Relaxed crystal structures

LuYCu2O4 (P-3m1), relaxed in r2SCAN:
{"group": "P-3m1", "cell": {"a": 3.481, "c": 11.352}, "sites": [["Lu", "1a", 0, 0, 0], ["Y", "1b", 0, 0, 0.5], ["Cu", "2d", "1/3", "2/3", 0.2481], ["O", "2d", "1/3", "2/3", 0.0885], ["O", "2d", "1/3", "2/3", 0.4076]]}

Lu2ScGa3O9 (P63cm), relaxed in r2SCAN:
{"group": "P6_3cm", "cell": {"a": 5.87, "c": 11.542}, "sites": [["Sc", "2a", 0, 0, 0.276], ["Lu", "4b", "1/3", "2/3", 0.2358], ["Ga", "6c", 0.3299, 0, 0.0027], ["O", "6c", 0.2957, 0, 0.1671], ["O", "6c", 0.6483, 0, 0.3395], ["O", "2a", 0, 0, 0.476], ["O", "4b", "1/3", "2/3", 0.0227]]}

KLu2CuO4 (P-3m1), relaxed in r2SCAN:
{"group": "P-3m1", "cell": {"a": 3.396, "c": 11.878}, "sites": [["Cu", "1a", 0, 0, 0], ["K", "1b", 0, 0, 0.5], ["Lu", "2d", "1/3", "2/3", 0.2402], ["O", "2c", 0, 0, 0.1529], ["O", "2d", "2/3", "1/3", 0.336]]}
